Relaxed surfaces of WNiSi (Pnma)

Miller indices refer to the conventional cell with roughly a = 6.0 Å, b = 3.6 Å, c = 7.0 Å. A slab's termination, or an adsorbate's site, needn't be the most stable one. Unless it was free, the lattice is the bulk crystal's, which may come from another functional.

A (112) slab (16 Ni, 16 Si and 16 W atoms), relaxed in r2SCAN:
48
Lattice="7.0119 0 0 -3.335 9.295 0 0 0 22.8937" pbc="T T F"
Si 2.021 2.053 7.426
Si -0.697 4.291 7.385
Ni 0.578 6.14 7.509
Ni -1.98 9.196 7.877
W 3.972 3.667 8.024
Ni 4.034 1.02 8.071
Si 2.69 5.834 8.12
Si -0.042 8.169 8.126
W 2.496 8.34 8.123
W -0.476 1.819 8.271
W -1.922 6.402 8.345
Ni 1.341 3.971 8.511
Ni -0.982 4.227 9.717
Si -2.982 9.251 9.845
Si 4.721 2.327 9.908
W 2.23 1.727 9.977
W 0.786 6.342 10.035
Ni 3.331 7.127 10.275
W 1.439 9.087 10.347
W 3.36 4.463 10.413
Ni -1.033 8.282 10.372
Si 0.926 3.757 10.764
Si -1.674 6.133 10.794
Ni -0.314 1.842 10.905
Ni 3.991 2.251 11.988
Si 2.751 0.336 12.13
Si 2.016 7.255 12.099
W -1.097 4.301 12.546
Ni 1.375 5.106 12.521
W -3.018 8.925 12.481
Ni 4.023 6.261 12.619
W 1.447 2.366 12.917
W -0.445 7.046 12.859
Si 5.968 1.766 12.986
Si 3.324 4.137 13.049
Ni 1.324 9.161 13.177
Ni 2.336 0.122 14.383
W 2.264 6.986 14.548
W 4.153 2.274 14.622
Ni -0.357 3.073 14.822
W 4.858 5.048 14.771
Si 0.384 5.219 14.767
Si -2.349 7.554 14.774
W 6.717 0.426 14.869
Ni 2.322 4.192 15.017
Ni -0.236 7.248 15.385
Si 1.656 2.04 15.468
Si 1.038 9.097 15.508

A (112) slab with O added as an adsorbate (16 Ni, 1 O, 16 Si and 16 W atoms), relaxed in r2SCAN with the first 27 atoms held:
49
Lattice="7.0119 0 0 -3.335 9.295 0 0 0 22.8937" pbc="T T F"
Si -0.697 4.291 6.135
Si 2.021 2.053 6.176
Ni 0.578 6.14 6.259
Ni -1.98 9.196 6.627
Ni 4.034 1.02 6.821
W 3.972 3.667 6.774
Si 2.69 5.834 6.87
Si -0.042 8.169 6.876
W 2.496 8.34 6.873
W -0.476 1.819 7.021
W -1.922 6.402 7.095
Ni 1.341 3.971 7.261
Ni -0.982 4.227 8.467
Si -2.982 9.251 8.595
W 2.23 1.727 8.727
Si 4.721 2.327 8.658
W 0.786 6.342 8.785
Ni 3.331 7.127 9.025
Ni -1.033 8.282 9.122
W 1.439 9.087 9.097
W 3.36 4.463 9.163
Si 0.926 3.757 9.514
Si -1.674 6.133 9.544
Ni -0.314 1.842 9.655
Ni 3.991 2.251 10.738
Si 2.016 7.255 10.849
Si 2.751 0.336 10.88
Ni 1.407 5.1 11.24
W -3.024 8.914 11.23
W -1.087 4.308 11.263
Ni 4.022 6.237 11.378
W -0.436 7.048 11.577
W 1.424 2.366 11.699
Si 5.948 1.763 11.755
Si 3.343 4.106 11.826
Ni 1.322 9.153 11.932
Ni 2.348 0.089 13.137
W 2.291 6.948 13.274
W 4.094 2.163 13.435
Si 0.416 5.204 13.373
Si -2.33 7.533 13.519
W 6.723 0.353 13.607
Ni -0.376 3.048 13.61
W 4.879 5.034 13.567
Ni 2.277 4.152 13.762
Ni -0.234 7.175 14.11
Si 1.622 1.979 14.244
Si 1.052 9.011 14.272
O 4.992 3.407 14.68

A (112) slab with O added as an adsorbate (16 Ni, 1 O, 16 Si and 16 W atoms), relaxed in r2SCAN with the first 27 atoms held:
49
Lattice="7.0119 0 0 -3.335 9.295 0 0 0 22.8937" pbc="T T F"
Si -0.697 4.291 6.135
Si 2.021 2.053 6.176
Ni 0.578 6.14 6.259
Ni -1.98 9.196 6.627
Ni 4.034 1.02 6.821
W 3.972 3.667 6.774
Si 2.69 5.834 6.87
Si -0.042 8.169 6.876
W 2.496 8.34 6.873
W -0.476 1.819 7.021
W -1.922 6.402 7.095
Ni 1.341 3.971 7.261
Ni -0.982 4.227 8.467
Si -2.982 9.251 8.595
W 2.23 1.727 8.727
Si 4.721 2.327 8.658
W 0.786 6.342 8.785
Ni 3.331 7.127 9.025
Ni -1.033 8.282 9.122
W 1.439 9.087 9.097
W 3.36 4.463 9.163
Si 0.926 3.757 9.514
Si -1.674 6.133 9.544
Ni -0.314 1.842 9.655
Ni 3.991 2.251 10.738
Si 2.016 7.255 10.849
Si 2.751 0.336 10.88
W -3.02 8.922 11.226
W -1.107 4.298 11.292
Ni 1.362 5.105 11.266
Ni 4.029 6.269 11.359
W -0.443 7.052 11.598
Si 5.966 1.766 11.731
W 1.448 2.358 11.658
Si 3.319 4.146 11.768
Ni 1.323 9.165 11.956
Ni 2.343 0.117 13.142
W 2.269 6.934 13.294
W 4.241 2.343 13.444
Ni -0.275 3.13 13.538
W 4.825 5.048 13.515
Si 0.38 5.253 13.526
Si -2.377 7.575 13.485
W 6.735 0.476 13.639
Ni 2.317 4.181 13.723
Si 1.696 2.045 14.208
Ni -0.362 7.181 14.213
Si 0.976 8.89 14.223
O 5.001 0.999 14.888

A (112) slab (16 Ni, 16 Si and 16 W atoms), relaxed in HSE06+D4 with the first 27 atoms held:
48
Lattice="7.0119 0 0 -3.335 9.295 0 0 0 22.8937" pbc="T T F"
Si -0.697 4.291 6.135
Si 2.021 2.053 6.176
Ni 0.578 6.14 6.259
Ni -1.98 9.196 6.627
Ni 4.034 1.02 6.821
W 3.972 3.667 6.774
Si 2.69 5.834 6.87
Si -0.042 8.169 6.876
W 2.496 8.34 6.873
W -0.476 1.819 7.021
W -1.922 6.402 7.095
Ni 1.341 3.971 7.261
Ni -0.982 4.227 8.467
Si -2.982 9.251 8.595
W 2.23 1.727 8.727
Si 4.721 2.327 8.658
W 0.786 6.342 8.785
Ni 3.331 7.127 9.025
Ni -1.033 8.282 9.122
W 1.439 9.087 9.097
W 3.36 4.463 9.163
Si 0.926 3.757 9.514
Si -1.674 6.133 9.544
Ni -0.314 1.842 9.655
Ni 3.991 2.251 10.738
Si 2.016 7.255 10.849
Si 2.751 0.336 10.88
Ni 1.383 5.106 11.227
W -3.015 8.932 11.199
W -1.099 4.3 11.265
Ni 4.02 6.249 11.333
W 1.447 2.36 11.633
W -0.429 7.041 11.571
Si 5.963 1.767 11.705
Si 3.312 4.141 11.781
Ni 1.331 9.169 11.861
Ni 2.296 0.11 13.096
W 4.147 2.277 13.328
W 2.284 7.034 13.261
Si 0.4 5.216 13.42
Ni -0.35 3.061 13.529
W 4.872 5.038 13.465
Si -2.324 7.535 13.464
W 6.698 0.393 13.557
Ni 2.314 4.204 13.738
Si 1.669 2.034 14.147
Ni -0.225 7.228 14.11
Si 1.001 9.113 14.167

A (112) slab with O added as an adsorbate (16 Ni, 1 O, 16 Si and 16 W atoms), relaxed in HSE06+D4 with the first 27 atoms held:
49
Lattice="7.0119 0 0 -3.335 9.295 0 0 0 22.8937" pbc="T T F"
Si -0.697 4.291 6.135
Si 2.021 2.053 6.176
Ni 0.578 6.14 6.259
Ni -1.98 9.196 6.627
Ni 4.034 1.02 6.821
W 3.972 3.667 6.774
Si 2.69 5.834 6.87
Si -0.042 8.169 6.876
W 2.496 8.34 6.873
W -0.476 1.819 7.021
W -1.922 6.402 7.095
Ni 1.341 3.971 7.261
Ni -0.982 4.227 8.467
Si -2.982 9.251 8.595
W 2.23 1.727 8.727
Si 4.721 2.327 8.658
W 0.786 6.342 8.785
Ni 3.331 7.127 9.025
Ni -1.033 8.282 9.122
W 1.439 9.087 9.097
W 3.36 4.463 9.163
Si 0.926 3.757 9.514
Si -1.674 6.133 9.544
Ni -0.314 1.842 9.655
Ni 3.991 2.251 10.738
Si 2.016 7.255 10.849
Si 2.751 0.336 10.88
W -1.092 4.307 11.236
Ni 1.414 5.1 11.193
W -3.019 8.912 11.196
Ni 4.02 6.216 11.348
W -0.417 7.045 11.538
Si 5.948 1.758 11.721
W 1.415 2.369 11.667
Si 3.325 4.106 11.807
Ni 1.333 9.159 11.859
Ni 2.321 0.075 13.096
W 2.307 6.962 13.233
Si 0.438 5.186 13.279
W 4.095 2.149 13.392
Si -2.313 7.522 13.432
W 4.888 5.029 13.51
W 6.705 0.327 13.551
Ni -0.39 3.042 13.581
Ni 2.279 4.149 13.744
Ni -0.236 7.133 14.083
Si 1.623 1.959 14.168
Si 1.018 9 14.163
O 4.981 3.405 14.602
